Relaxed crystal structures

Sc5Se2 (C2/c), relaxed in r2SCAN:
{"group": "C2/c", "cell": {"a": 15.252, "b": 6.277, "c": 6.493, "beta": 96.8}, "sites": [["Sc", "4e", 0, 0.1195, 0.25], ["Sc", "8f", 0.0987, 0.4414, 0.925], ["Sc", "8f", 0.2225, 0.1304, 0.2863], ["Se", "8f", 0.1127, 0.1702, 0.6013]]}

CeScGe (I4/mmm), relaxed in r2SCAN:
{"group": "I4/mmm", "cell": {"a": 4.322, "c": 16.169}, "sites": [["Ce", "4e", 0, 0, 0.1794], ["Sc", "4c", 0, 0.5, 0], ["Ge", "4e", 0, 0, 0.3806]]}
